Relaxed point defects in MgGa2TeSe3 (P1)

Each is one defect in a periodic cell, named by the atoms that it adds and removes. Nearby atoms may have rearranged, and its site needn't be the most stable one. Unless it was free, the lattice is the bulk crystal's, which may come from another functional.

One Se vacancy (Ga14Mg7Se20Te7, charge +2), relaxed in r2SCAN+rVV10:
48
Lattice="-8.8215 -2.9946 -5.4063 -8.94 -2.9652 5.5723 -5.7902 11.5298 0.0928" pbc="T T T"
Mg -14.276 8.039 -5.085
Te -7.165 -1.517 -3.892
Se -10.242 1.476 -3.839
Te -13.027 4.172 -3.807
Se -16.239 7.076 -3.849
Ga -8.8 5.691 -2.59
Ga -14.766 -0.082 -2.531
Ga -8.853 -0.053 -2.539
Ga -14.732 5.68 -2.506
Se -16.136 -1.706 -1.383
Se -10.228 -1.651 -1.38
Se -7.411 1.478 -1.356
Se -7.342 7.261 -1.443
Se -13.328 -4.383 -1.343
Se -13.301 1.402 -1.325
Se -16.077 4.078 -1.311
Se -10.17 4.132 -1.335
Se -13.263 7.2 -1.323
Se -10.169 9.926 -1.276
Mg -11.837 -0.211 0.037
Mg -5.962 -0.093 0.04
Mg -5.956 5.681 0.005
Ga -14.732 -2.992 0.059
Ga -8.777 -2.923 0.07
Mg -17.664 -0.225 0.062
Ga -8.776 2.814 0.149
Mg -17.685 5.463 0.123
Mg -11.775 5.589 0.051
Ga -8.656 8.573 0.086
Ga -20.494 2.681 0.199
Ga -14.631 2.805 0.156
Ga -3.152 3.4 0.438
Se -13.433 -1.567 1.594
Se -7.5 -1.509 1.573
Te -4.157 1.388 1.632
Se -13.333 4.242 1.607
Se -7.448 4.266 1.564
Te -15.994 1.243 1.718
Te -10.181 1.24 1.717
Se -19.238 4.127 1.683
Te -10.057 7.077 1.663
Te -15.919 7.003 1.783
Ga -12.235 -3.378 2.49
Ga -11.833 2.866 2.904
Ga -11.726 8.639 2.899
Se -13.237 1.258 4.144
Se -10.347 4.327 4.113
Se -13.064 6.981 4.091

One Se vacancy (Ga14Mg7Se20Te7, charge -2), relaxed in r2SCAN+rVV10:
48
Lattice="-8.8215 -2.9946 -5.4063 -8.94 -2.9652 5.5723 -5.7902 11.5298 0.0928" pbc="T T T"
Mg -14.451 8.544 -5.198
Te -6.953 -1.27 -3.882
Se -10.367 1.392 -3.801
Te -13.03 4.069 -3.801
Se -16.124 7.058 -3.84
Ga -14.866 -0.106 -2.557
Ga -8.826 -0.049 -2.578
Ga -8.804 5.687 -2.587
Ga -14.685 5.647 -2.531
Se -16.26 -1.706 -1.468
Se -13.212 7.174 -1.365
Se -7.355 7.221 -1.403
Se -9.953 10.121 -1.397
Se -13.417 -4.494 -1.337
Se -10.23 -1.612 -1.332
Se -7.404 1.456 -1.299
Se -16.059 4.096 -1.262
Se -10.197 4.133 -1.349
Se -13.343 1.234 -1.202
Ga -14.362 -2.514 0.033
Mg -5.877 -0.222 -0.03
Mg -5.92 5.578 -0.038
Mg -17.768 -0.365 0.084
Ga -8.823 2.772 0.135
Ga -2.747 2.877 0.134
Mg -11.8 5.571 0.075
Ga -14.601 8.516 0.139
Ga -8.687 8.715 0.05
Ga -20.564 2.67 0.207
Ga -14.652 2.735 0.167
Mg -17.664 5.594 0.165
Mg -12.242 -0.739 0.288
Se -7.447 -1.595 1.483
Te -10.32 1.154 1.541
Se -7.512 4.288 1.522
Te -4.282 1.374 1.626
Se -19.218 4.097 1.646
Se -13.343 4.177 1.625
Te -10.058 7.083 1.611
Te -16.053 1.167 1.711
Te -16.04 7.156 1.762
Ga -11.987 -2.38 2.723
Ga -11.852 2.736 2.897
Ga -11.772 8.556 2.933
Se -10.413 4.273 4.122
Se -13.176 1.173 4.2
Se -13.182 7.007 4.212
Se -10.236 -1.381 4.34

One Te vacancy (Ga14Mg7Se21Te6, charge +2), relaxed in r2SCAN+rVV10:
48
Lattice="-8.8215 -2.9946 -5.4063 -8.94 -2.9652 5.5723 -5.7902 11.5298 0.0928" pbc="T T T"
Se -10.32 1.325 -3.989
Se -16.286 7.06 -3.849
Te -12.997 4.137 -3.748
Ga -14.709 -0.057 -2.59
Ga -14.711 5.707 -2.56
Ga -8.788 5.734 -2.586
Ga -9.256 0.247 -2.195
Se -16.065 -1.741 -1.373
Se -7.412 1.442 -1.382
Se -10.15 4.144 -1.358
Se -13.273 7.294 -1.397
Se -7.367 7.26 -1.355
Se -10.184 9.931 -1.391
Se -10.299 -1.662 -1.324
Se -13.268 1.382 -1.286
Se -16.039 4.105 -1.305
Se -19.071 6.985 -1.24
Ga -14.273 -2.755 -0.233
Mg -5.946 -0.196 0.017
Ga -2.87 2.863 0.017
Mg -11.836 5.605 -0.019
Mg -5.851 5.665 -0.007
Mg -17.627 -0.25 0.119
Ga -8.738 2.914 0.15
Ga -8.783 8.583 0.105
Mg -11.858 -0.154 0.204
Ga -14.617 2.807 0.164
Mg -17.622 5.406 0.236
Ga -14.556 8.572 0.206
Ga -20.48 2.676 0.298
Se -7.504 -1.509 1.586
Te -4.24 1.343 1.591
Se -13.31 4.242 1.61
Se -7.405 4.326 1.574
Se -13.481 -1.606 1.654
Te -15.993 1.26 1.745
Te -10.078 1.328 1.722
Se -19.26 4.167 1.747
Te -10.102 7.009 1.666
Te -15.962 7.034 1.776
Ga -11.918 -3.003 2.905
Ga -11.811 2.87 2.936
Ga -11.793 8.563 2.874
Se -10.451 -1.461 4.096
Se -13.184 1.248 4.135
Se -10.334 4.325 4.185
Se -13.045 6.995 4.214
Mg -15.092 8.035 5.207

One Te vacancy (Ga14Mg7Se21Te6, charge -2), relaxed in r2SCAN+rVV10:
48
Lattice="-8.8215 -2.9946 -5.4063 -8.94 -2.9652 5.5723 -5.7902 11.5298 0.0928" pbc="T T T"
Mg -8.409 -2.422 -5.031
Se -10.36 1.293 -3.922
Se -16.037 7.186 -3.944
Te -13.007 4.174 -3.794
Ga -8.862 -0.601 -2.929
Ga -14.684 5.771 -2.568
Ga -8.774 5.76 -2.592
Ga -14.806 -0.143 -2.538
Se -7.54 1.222 -1.552
Se -13.25 -4.351 -1.418
Se -10.151 4.163 -1.401
Se -13.317 1.373 -1.309
Se -16.037 4.17 -1.317
Se -7.331 7.242 -1.33
Se -13.251 7.304 -1.343
Se -10.091 9.95 -1.307
Se -16.091 -1.665 -1.246
Se -10.406 -1.704 -1.192
Mg -5.979 -0.125 -0.052
Ga -8.736 2.679 -0.048
Ga -2.843 2.963 -0.006
Mg -11.755 5.649 -0.018
Mg -5.875 5.608 0.008
Ga -8.875 -2.937 0.135
Mg -17.789 -0.322 0.091
Ga -14.642 2.807 0.127
Mg -17.649 5.62 0.119
Mg -12.054 -0.349 0.2
Ga -20.566 2.785 0.224
Ga -8.637 8.698 0.153
Ga -15.048 -3.555 0.259
Se -7.453 4.175 1.436
Se -7.438 -1.542 1.54
Te -4.263 1.392 1.535
Se -13.3 4.272 1.55
Te -10.195 1.268 1.611
Se -13.51 -1.845 1.676
Te -16.062 1.263 1.677
Se -19.198 4.194 1.667
Te -10.049 7.08 1.659
Te -15.915 6.981 1.845
Ga -11.82 2.863 2.864
Ga -11.837 -2.961 2.96
Ga -11.682 8.653 2.972
Se -13.216 1.291 4.078
Se -10.416 4.379 4.141
Se -10.375 -1.447 4.216
Se -13.144 7.319 4.409

One Te vacancy (Ga14Mg7Se21Te6, charge +1, atomic moments summing to 0.5 μB), relaxed in r2SCAN+rVV10:
48
Lattice="-8.8215 -2.9946 -5.4063 -8.94 -2.9652 5.5723 -5.7902 11.5298 0.0928" pbc="T T T"
Se -10.304 1.293 -3.898
Te -13.015 4.15 -3.753
Se -16.286 7.061 -3.848
Ga -8.779 -0.201 -2.645
Ga -14.734 -0.054 -2.584
Ga -8.806 5.716 -2.565
Ga -14.715 5.715 -2.534
Se -16.098 -1.727 -1.355
Se -7.406 1.429 -1.389
Se -13.267 7.274 -1.364
Se -10.2 9.96 -1.38
Se -10.264 -1.673 -1.318
Se -13.299 1.401 -1.29
Se -16.065 4.126 -1.281
Se -10.168 4.135 -1.349
Se -7.375 7.249 -1.348
Se -19.094 7.012 -1.204
Ga -14.322 -2.736 -0.19
Mg -5.959 -0.131 0.022
Mg -11.83 5.592 0
Mg -5.879 5.647 0.013
Ga -8.807 -2.949 0.103
Mg -11.781 -0.144 0.1
Ga -8.723 2.837 0.095
Ga -2.843 2.942 0.057
Ga -8.789 8.601 0.092
Mg -17.719 -0.287 0.15
Ga -14.645 2.803 0.175
Ga -20.491 2.687 0.296
Mg -17.629 5.443 0.269
Se -13.44 -1.554 1.63
Se -7.498 -1.514 1.575
Te -4.23 1.376 1.606
Se -13.334 4.249 1.617
Se -7.441 4.301 1.567
Te -16.03 1.251 1.735
Te -10.106 1.338 1.719
Te -10.111 7.036 1.67
Se -19.263 4.162 1.758
Te -15.96 7.039 1.822
Ga -11.926 -2.975 2.912
Ga -11.833 2.872 2.938
Ga -11.797 8.589 2.891
Se -10.474 -1.432 4.114
Se -13.203 1.262 4.146
Se -10.351 4.338 4.179
Se -13.059 7.031 4.241
Mg -15.074 8.122 5.259

One Mg vacancy (Ga14Mg6Se21Te7, charge -1, atomic moments summing to 0.6 μB), relaxed in r2SCAN+rVV10:
48
Lattice="-8.8215 -2.9946 -5.4063 -8.94 -2.9652 5.5723 -5.7902 11.5298 0.0928" pbc="T T T"
Te -7.325 -1.741 -4.087
Se -16.142 7.121 -3.966
Se -10.376 1.341 -3.909
Te -13.006 4.17 -3.791
Ga -8.862 -0.107 -2.679
Ga -14.775 5.736 -2.623
Ga -8.797 5.721 -2.581
Ga -14.745 -0.137 -2.535
Se -10.213 -1.647 -1.358
Se -7.399 1.394 -1.416
Se -10.125 9.948 -1.366
Se -13.297 -4.377 -1.348
Se -16.098 -1.703 -1.266
Se -13.303 1.384 -1.302
Se -16.065 4.118 -1.3
Se -10.166 4.127 -1.35
Se -13.276 7.198 -1.338
Se -7.388 7.229 -1.336
Mg -5.917 -0.176 0.005
Ga -2.817 2.885 -0.007
Mg -11.802 5.591 0.036
Mg -5.892 5.647 0.033
Mg -17.766 -0.273 0.112
Mg -11.855 -0.259 0.077
Ga -8.746 2.777 0.086
Ga -14.667 -3.076 0.177
Ga -20.611 2.779 0.175
Ga -14.656 2.798 0.15
Mg -17.654 5.544 0.165
Ga -14.576 8.568 0.195
Ga -8.695 8.666 0.172
Se -7.458 -1.527 1.547
Se -7.437 4.221 1.549
Te -4.222 1.366 1.591
Se -13.319 4.215 1.609
Se -13.368 -1.642 1.653
Te -16.043 1.233 1.707
Te -10.137 1.254 1.688
Se -19.218 4.136 1.668
Te -10.116 7.075 1.674
Te -15.936 7.033 1.795
Ga -11.837 2.818 2.921
Ga -11.796 -2.943 3.027
Ga -11.775 8.602 2.997
Se -10.416 4.345 4.143
Se -10.348 -1.468 4.244
Se -13.222 1.263 4.161
Se -13.196 7.315 4.414

One Ga vacancy (Ga13Mg7Se21Te7, charge -3), relaxed in r2SCAN+rVV10:
48
Lattice="-8.8215 -2.9946 -5.4063 -8.94 -2.9652 5.5723 -5.7902 11.5298 0.0928" pbc="T T T"
Te -7.177 -1.57 -3.926
Se -10.34 1.371 -3.824
Te -13.001 4.15 -3.797
Se -16.192 7.019 -3.85
Ga -8.825 -0.071 -2.595
Ga -8.777 5.745 -2.602
Ga -14.772 -0.133 -2.547
Ga -14.689 5.694 -2.522
Se -16.192 -1.705 -1.389
Se -10.043 9.927 -1.381
Se -13.403 -4.415 -1.31
Se -10.175 -1.625 -1.346
Se -13.314 1.393 -1.334
Se -7.376 1.428 -1.338
Se -16.063 4.123 -1.258
Se -10.165 4.181 -1.337
Se -13.201 7.187 -1.347
Se -7.37 7.227 -1.325
Mg -5.818 -0.28 -0.074
Ga -2.701 2.86 0.031
Mg -5.892 5.631 0.011
Mg -11.948 -0.36 0.075
Mg -17.736 -0.327 0.138
Ga -8.763 2.802 0.098
Mg -11.79 5.609 0.1
Ga -8.83 8.646 0.095
Ga -14.696 -2.894 0.159
Ga -20.551 2.752 0.213
Ga -14.646 2.766 0.164
Mg -17.593 5.671 0.223
Ga -14.606 8.468 0.227
Se -7.44 -1.546 1.495
Se -7.447 4.26 1.546
Se -13.445 -1.602 1.6
Te -10.195 1.255 1.615
Te -4.246 1.38 1.588
Se -19.199 4.163 1.648
Se -13.335 4.201 1.63
Te -16.027 1.213 1.742
Te -10.088 7.038 1.759
Te -16.088 7.235 1.811
Ga -11.845 2.789 2.926
Ga -11.797 8.616 2.956
Se -10.5 -1.418 4.092
Se -13.178 1.259 4.223
Se -10.389 4.294 4.174
Se -13.185 7.044 4.201
Mg -9.106 -2.967 5.439

One Ga vacancy (Ga13Mg7Se21Te7, charge -2, atomic moments summing to 0.6 μB), relaxed in r2SCAN+rVV10:
48
Lattice="-8.8215 -2.9946 -5.4063 -8.94 -2.9652 5.5723 -5.7902 11.5298 0.0928" pbc="T T T"
Te -7.133 -1.57 -3.897
Se -16.205 7.033 -3.856
Se -10.347 1.391 -3.816
Te -13.031 4.149 -3.775
Ga -14.746 -0.123 -2.557
Ga -8.784 -0.021 -2.623
Ga -8.788 5.735 -2.591
Ga -14.725 5.706 -2.514
Se -13.402 -4.464 -1.388
Se -10.16 -1.586 -1.415
Se -7.367 7.251 -1.371
Se -10.095 9.884 -1.357
Se -16.115 -1.682 -1.314
Se -13.316 1.398 -1.301
Se -7.336 1.443 -1.338
Se -10.156 4.161 -1.343
Se -13.275 7.181 -1.265
Se -16.08 4.142 -1.221
Mg -11.861 -0.288 0.035
Mg -5.837 -0.285 -0.045
Ga -2.713 2.88 0.045
Mg -5.902 5.644 -0.008
Ga -14.633 -2.988 0.125
Mg -17.759 -0.32 0.132
Ga -8.732 2.813 0.103
Mg -11.776 5.589 0.09
Ga -8.817 8.637 0.095
Ga -20.599 2.732 0.207
Ga -14.655 2.778 0.179
Mg -17.677 5.616 0.211
Ga -14.667 8.55 0.214
Se -13.065 -1.913 1.539
Se -7.476 -1.552 1.525
Te -10.151 1.269 1.646
Te -4.235 1.374 1.589
Se -13.336 4.21 1.625
Se -7.435 4.276 1.559
Te -16.036 1.206 1.724
Se -19.246 4.136 1.664
Te -10.071 7.009 1.742
Te -16.386 7.462 1.813
Ga -11.855 2.788 2.932
Ga -11.815 8.556 2.913
Se -10.436 -1.36 4.129
Se -13.19 1.249 4.212
Se -10.417 4.298 4.176
Se -13.233 7.037 4.179
Mg -9.083 -2.948 5.472

One interstitial Se atom (Ga14Mg7Se22Te7, charge -2), relaxed in r2SCAN+rVV10:
50
Lattice="-8.8215 -2.9946 -5.4063 -8.94 -2.9652 5.5723 -5.7902 11.5298 0.0928" pbc="T T T"
Mg -8.935 -2.997 -5.194
Se -10.281 1.431 -3.969
Se -16.28 6.997 -3.765
Te -7.272 -1.429 -3.654
Te -12.971 4.232 -3.619
Ga -14.714 -0.145 -2.571
Ga -8.726 5.812 -2.639
Ga -14.723 5.716 -2.428
Ga -8.918 0.244 -2.235
Se -6.82 1.759 -1.556
Se -10.282 -2.124 -1.542
Se -9.98 4.202 -1.383
Se -13.385 -4.444 -1.288
Se -13.307 1.39 -1.344
Se -16.074 4.103 -1.25
Se -7.304 7.242 -1.271
Se -10.153 9.948 -1.259
Se -15.952 -1.727 -1.24
Se -13.22 7.144 -1.208
Mg -12.007 -0.632 -0.394
Ga -2.705 3.216 -0.272
Mg -17.912 -0.294 -0.233
Ga -8.349 2.905 -0.112
Mg -11.688 5.499 0.037
Mg -5.915 -0.022 0.061
Ga -8.738 8.593 0.141
Ga -14.63 2.747 0.159
Mg -17.674 5.535 0.18
Ga -14.637 8.527 0.22
Ga -14.683 -3.083 0.278
Te -9.728 0.778 0.262
Ga -20.64 2.976 0.445
Mg -6.031 5.732 0.379
Se -7.462 -1.539 1.547
Te -16.174 1.242 1.527
Te -4.116 1.526 1.517
Se -13.247 -1.642 1.586
Se -13.277 4.192 1.55
Te -10.111 7.042 1.723
Se -7.591 4.215 1.765
Te -15.922 6.915 1.834
Se -19.23 4.351 1.855
Ga -11.856 -3.086 2.947
Ga -11.828 8.592 2.987
Se -10.296 1.473 3.16
Ga -12.038 3.024 3.276
Se -10.459 -1.619 4.193
Se -13.553 1.469 4.318
Se -10.587 4.676 4.317
Se -13.264 7.19 4.371

One interstitial Se atom (Ga14Mg7Se22Te7, charge -1, atomic moments summing to 0.6 μB), relaxed in r2SCAN+rVV10:
50
Lattice="-8.8215 -2.9946 -5.4063 -8.94 -2.9652 5.5723 -5.7902 11.5298 0.0928" pbc="T T T"
Mg -8.931 -2.97 -5.329
Se -10.334 1.391 -3.946
Se -16.242 7.049 -3.799
Te -7.224 -1.495 -3.733
Te -12.996 4.231 -3.636
Ga -8.748 5.833 -2.623
Ga -14.778 -0.133 -2.527
Ga -8.888 0.13 -2.357
Ga -14.729 5.73 -2.443
Se -6.955 1.649 -1.616
Se -10.203 -1.969 -1.53
Se -13.318 1.395 -1.356
Se -10.025 4.195 -1.407
Se -13.34 -4.439 -1.295
Se -16.086 4.119 -1.255
Se -7.295 7.255 -1.292
Se -10.121 9.961 -1.271
Se -15.996 -1.738 -1.213
Se -13.217 7.147 -1.208
Mg -11.983 -0.541 -0.317
Mg -17.88 -0.28 -0.142
Ga -8.402 2.915 -0.15
Mg -5.965 -0.095 0.015
Ga -2.882 2.99 0.032
Ga -14.644 2.768 0.146
Mg -11.698 5.5 0.067
Ga -8.712 8.606 0.15
Mg -17.671 5.533 0.207
Ga -14.588 8.538 0.232
Ga -14.652 -3.086 0.251
Mg -5.959 5.706 0.273
Ga -20.644 2.963 0.447
Te -9.716 0.812 0.509
Se -13.277 -1.611 1.585
Se -7.435 -1.561 1.581
Te -16.158 1.269 1.57
Te -4.225 1.386 1.627
Se -13.321 4.2 1.579
Se -7.542 4.237 1.677
Te -10.071 7.03 1.721
Te -15.938 6.987 1.83
Se -19.249 4.352 1.855
Ga -11.861 -3.008 2.964
Se -10.139 1.698 2.972
Ga -11.769 8.569 2.988
Ga -12.056 2.99 3.232
Se -10.496 -1.451 4.169
Se -13.448 1.319 4.307
Se -10.604 4.609 4.343
Se -13.234 7.166 4.322

One interstitial Te atom (Ga14Mg7Se21Te8, charge -2), loosely relaxed in r2SCAN+rVV10:
50
Lattice="-8.8215 -2.9946 -5.4063 -8.94 -2.9652 5.5723 -5.7902 11.5298 0.0928" pbc="T T T"
Se -10.4 1.353 -4.033
Se -16.035 6.967 -3.886
Te -12.932 3.979 -3.661
Te -7.121 -1.37 -2.802
Ga -14.723 -0.056 -2.64
Ga -8.864 5.666 -2.587
Ga -14.648 5.544 -2.511
Ga -9.051 0.149 -2.415
Se -12.664 -4.006 -1.688
Se -15.958 -1.691 -1.393
Se -7.352 7.141 -1.396
Se -10.472 -1.445 -1.276
Se -13.283 1.345 -1.28
Se -7.64 1.797 -1.298
Se -16.118 4.091 -1.26
Se -13.307 7.093 -1.272
Se -9.912 9.887 -1.267
Se -10.307 4.288 -1.196
Mg -6.101 -0.132 -0.483
Ga -14.298 -3.023 -0.18
Ga -8.803 -2.783 -0.087
Ga -2.844 2.871 -0.05
Te -21.337 6.258 -0.051
Mg -17.674 -0.393 0.022
Mg -5.843 5.643 0.024
Ga -14.721 2.7 0.127
Mg -17.781 5.628 0.051
Ga -20.638 2.599 0.232
Ga -8.597 8.508 0.183
Mg -11.94 -0.15 0.319
Ga -8.846 3.068 0.271
Mg -11.899 5.676 0.271
Se -7.427 -1.375 1.322
Te -4.405 1.38 1.31
Se -19.226 4.091 1.623
Se -13.419 4.108 1.591
Te -15.944 7.101 1.639
Se -13.502 -1.661 1.677
Te -16.093 1.152 1.702
Se -7.44 4.454 1.674
Te -10.124 1.363 1.771
Te -10.169 7.197 1.803
Ga -11.874 -3.008 2.855
Ga -11.58 9.106 2.939
Ga -11.87 2.851 2.961
Se -13.33 6.326 4.012
Se -10.429 -1.501 4.075
Se -13.238 1.234 4.113
Se -10.363 4.262 4.188
Mg -14.929 7.961 5.09

One interstitial Te atom (Ga14Mg7Se21Te8, charge -1, atomic moments summing to 0.6 μB), relaxed in r2SCAN+rVV10:
50
Lattice="-8.8215 -2.9946 -5.4063 -8.94 -2.9652 5.5723 -5.7902 11.5298 0.0928" pbc="T T T"
Se -10.463 1.383 -3.929
Se -16.097 7.067 -3.901
Te -12.956 4.012 -3.57
Te -6.997 -1.223 -3.245
Ga -14.799 -0.208 -2.566
Ga -8.842 5.698 -2.57
Ga -8.973 0.18 -2.473
Ga -14.646 5.695 -2.537
Se -12.849 -3.962 -1.355
Se -10.282 -1.535 -1.375
Se -9.89 9.915 -1.362
Se -16.073 -1.818 -1.271
Se -13.347 1.286 -1.329
Se -7.585 1.804 -1.343
Se -16.07 4.195 -1.261
Se -7.346 7.152 -1.319
Se -13.253 7.26 -1.317
Se -10.266 4.292 -1.197
Mg -6.015 -0.092 -0.587
Te -21.532 5.792 -0.393
Ga -8.757 -2.809 0.037
Ga -2.886 2.893 0.024
Mg -17.695 -0.414 0.124
Mg -11.83 -0.168 0.131
Ga -14.709 2.712 0.09
Mg -17.742 5.588 0.143
Mg -5.859 5.629 0.132
Ga -14.587 -3.076 0.217
Mg -11.888 5.719 0.196
Ga -8.637 8.546 0.203
Ga -20.547 2.46 0.284
Ga -8.84 3.022 0.265
Se -7.376 -1.245 1.25
Te -4.402 1.313 1.365
Se -13.372 4.111 1.542
Se -19.253 4.085 1.638
Se -13.398 -1.451 1.675
Te -16.073 1.209 1.706
Te -10.128 1.313 1.73
Se -7.458 4.358 1.72
Te -15.923 7.169 1.76
Te -10.182 7.232 1.806
Ga -11.503 9.252 2.82
Ga -11.881 -2.819 2.885
Ga -11.846 2.829 2.946
Se -13.256 6.146 4.012
Se -10.416 -1.442 4.183
Se -13.242 1.29 4.178
Se -10.294 4.212 4.181
Mg -15.206 7.683 4.79

One interstitial Mg atom (Ga14Mg8Se21Te7, charge +2), loosely relaxed in r2SCAN+rVV10:
50
Lattice="-8.8215 -2.9946 -5.4063 -8.94 -2.9652 5.5723 -5.7902 11.5298 0.0928" pbc="T T T"
Mg -14.572 8.267 -5.242
Te -7.116 -1.662 -3.793
Se -10.332 1.313 -3.796
Te -12.961 4.099 -3.751
Se -16.199 7.011 -3.742
Ga -14.735 -0.08 -2.58
Ga -8.806 -0.105 -2.567
Ga -8.746 5.768 -2.559
Ga -14.674 5.607 -2.491
Se -10.182 -1.69 -1.357
Se -7.352 1.421 -1.376
Se -10.118 4.155 -1.376
Se -13.31 -4.405 -1.314
Se -13.308 1.379 -1.312
Se -16.044 4.037 -1.264
Se -13.209 7.134 -1.3
Se -7.283 7.25 -1.332
Se -10.049 9.898 -1.316
Se -16.061 -1.616 -1.112
Mg -11.913 -0.341 -0.036
Mg -5.823 -0.139 -0.049
Ga -8.659 2.876 0.034
Mg -5.856 5.616 0.043
Mg -11.744 5.535 0.093
Ga -14.606 8.456 0.141
Ga -14.623 2.762 0.208
Ga -2.857 2.944 0.169
Mg -17.635 5.476 0.158
Ga -8.634 8.589 0.16
Ga -14.627 -3.131 0.253
Mg -17.767 -0.186 0.31
Ga -20.504 2.696 0.288
Se -7.307 -1.675 1.452
Te -10.306 1.397 1.478
Se -7.457 4.263 1.586
Se -13.348 -1.624 1.66
Te -4.218 1.315 1.679
Se -19.206 4.16 1.712
Se -13.325 4.223 1.651
Te -10.014 7.014 1.701
Te -15.967 1.245 1.823
Te -15.899 6.959 1.793
Ga -11.853 -3.067 2.876
Mg -8.743 -0.221 2.989
Ga -11.874 2.881 3.028
Ga -11.654 8.498 3.033
Se -13.166 1.195 4.186
Se -10.336 4.314 4.189
Se -13.104 6.98 4.208
Se -10.452 -1.587 4.325

One interstitial Mg atom (Ga14Mg8Se21Te7, charge +1, atomic moments summing to 0.6 μB), loosely relaxed in r2SCAN+rVV10:
50
Lattice="-8.8215 -2.9946 -5.4063 -8.94 -2.9652 5.5723 -5.7902 11.5298 0.0928" pbc="T T T"
Mg -14.553 8.311 -5.2
Te -12.962 4.069 -3.778
Se -10.332 1.353 -3.744
Se -16.203 7.013 -3.737
Te -7.09 -1.746 -3.647
Ga -8.805 -0.111 -2.57
Ga -14.787 0.007 -2.575
Ga -8.742 5.778 -2.562
Ga -14.685 5.572 -2.514
Se -7.359 1.419 -1.369
Se -10.141 4.18 -1.397
Se -7.297 7.293 -1.352
Se -13.322 -4.41 -1.293
Se -10.194 -1.679 -1.346
Se -13.262 1.426 -1.299
Se -16.044 4.008 -1.265
Se -13.218 7.083 -1.313
Se -10.07 9.868 -1.302
Se -16.058 -1.622 -1.114
Mg -11.955 -0.361 -0.022
Mg -5.801 -0.117 -0.039
Ga -8.668 2.902 0.008
Mg -5.849 5.631 -0.036
Mg -17.627 5.473 0.14
Mg -11.75 5.528 0.111
Ga -14.604 8.446 0.116
Ga -14.601 2.762 0.215
Ga -2.797 2.961 0.172
Ga -8.655 8.59 0.181
Ga -14.713 -3.191 0.288
Mg -17.752 -0.229 0.296
Ga -20.508 2.679 0.276
Se -7.306 -1.672 1.429
Te -10.294 1.385 1.455
Se -7.482 4.357 1.487
Se -13.37 -1.69 1.654
Te -4.226 1.388 1.667
Se -19.2 4.151 1.688
Se -13.323 4.227 1.683
Te -10.028 7.003 1.722
Te -15.968 1.245 1.82
Te -15.888 6.94 1.763
Ga -11.839 -3.087 2.901
Mg -8.713 -0.218 2.988
Ga -11.851 2.862 3.015
Ga -11.663 8.515 3.042
Se -13.134 1.188 4.176
Se -10.326 4.298 4.19
Se -13.111 7.001 4.23
Se -10.406 -1.574 4.32

One interstitial Ga atom (Ga15Mg7Se21Te7, charge +3), loosely relaxed in r2SCAN+rVV10:
50
Lattice="-8.8215 -2.9946 -5.4063 -8.94 -2.9652 5.5723 -5.7902 11.5298 0.0928" pbc="T T T"
Se -10.473 1.376 -3.882
Se -16.154 7.031 -3.871
Te -7.167 -1.576 -3.832
Te -13.055 4.181 -3.816
Ga -8.911 -0.002 -2.722
Ga -11.791 -3.052 -2.594
Ga -8.865 5.75 -2.564
Ga -14.89 0.009 -2.412
Ga -14.652 5.622 -2.389
Se -7.523 1.444 -1.403
Se -10.24 4.162 -1.361
Se -7.39 7.276 -1.369
Se -16.179 -1.689 -1.293
Se -10.313 -1.6 -1.262
Se -13.338 1.453 -1.311
Se -16.098 4.083 -1.267
Se -13.259 7.241 -1.288
Se -10.154 9.959 -1.346
Se -13.355 -4.383 -1.235
Mg -6.12 -0.264 -0.139
Ga -2.796 2.997 -0.065
Mg -5.922 5.652 -0.005
Ga -8.827 2.867 0.096
Mg -11.807 5.574 0.108
Ga -8.818 8.568 0.06
Mg -17.794 -0.213 0.17
Mg -11.964 -0.074 0.201
Ga -20.55 2.752 0.235
Ga -14.68 2.799 0.237
Mg -17.657 5.428 0.249
Ga -14.77 -2.852 0.255
Ga -14.612 8.456 0.28
Te -4.468 1.482 1.403
Se -7.475 4.292 1.534
Se -7.566 -1.502 1.564
Se -13.441 -1.513 1.716
Te -10.136 1.327 1.709
Se -19.316 4.19 1.734
Se -13.382 4.263 1.66
Te -10.057 7.067 1.736
Te -16.076 1.254 1.787
Te -16.014 6.99 1.84
Ga -11.817 8.594 2.832
Ga -11.918 -2.952 2.927
Ga -11.854 2.884 2.926
Se -10.45 -1.432 4.112
Se -13.234 1.279 4.127
Se -10.399 4.375 4.158
Se -13.124 7.096 4.181
Mg -14.72 8.556 5.542

One interstitial Ga atom (Ga15Mg7Se21Te7, charge +1), relaxed in r2SCAN+rVV10:
50
Lattice="-8.8215 -2.9946 -5.4063 -8.94 -2.9652 5.5723 -5.7902 11.5298 0.0928" pbc="T T T"
Se -10.357 1.33 -3.88
Te -7.151 -1.574 -3.804
Te -13.005 4.112 -3.804
Se -16.244 7.031 -3.763
Ga -8.857 -0.048 -2.569
Ga -14.639 0.103 -2.537
Ga -14.732 5.595 -2.536
Ga -8.818 5.759 -2.547
Se -10.26 -1.624 -1.383
Se -7.412 1.49 -1.382
Se -13.282 7.126 -1.354
Se -7.378 7.298 -1.359
Se -13.404 -4.377 -1.333
Se -16.075 4.047 -1.252
Se -10.156 4.149 -1.302
Se -10.195 9.853 -1.321
Se -13.186 1.523 -1.241
Se -15.976 -1.379 -1.129
Mg -5.867 -0.061 -0.076
Mg -5.897 5.668 -0.046
Mg -11.818 -0.207 0.11
Ga -2.93 2.944 0.127
Mg -17.719 5.49 0.126
Mg -11.798 5.575 0.093
Ga -14.678 8.481 0.072
Ga -14.685 -2.995 0.212
Ga -20.574 2.726 0.239
Ga -14.63 2.811 0.236
Ga -8.702 2.855 0.153
Ga -8.725 8.617 0.161
Mg -5.83 11.365 0.154
Mg -17.787 -0.146 0.255
Se -7.345 -1.669 1.296
Se -13.381 -1.57 1.647
Se -7.417 4.348 1.571
Te -10.071 1.264 1.74
Te -4.278 1.388 1.681
Se -19.268 4.154 1.696
Se -13.295 4.217 1.69
Te -15.99 6.989 1.733
Te -10.054 7.02 1.722
Te -16.016 1.276 1.817
Ga -12.001 -3.111 2.867
Ga -11.799 2.819 2.98
Ga -11.746 8.55 2.956
Ga -8.223 -0.777 3.671
Se -13.207 1.233 4.152
Se -10.376 4.363 4.169
Se -13.179 7.054 4.199
Se -10.696 -1.667 4.311
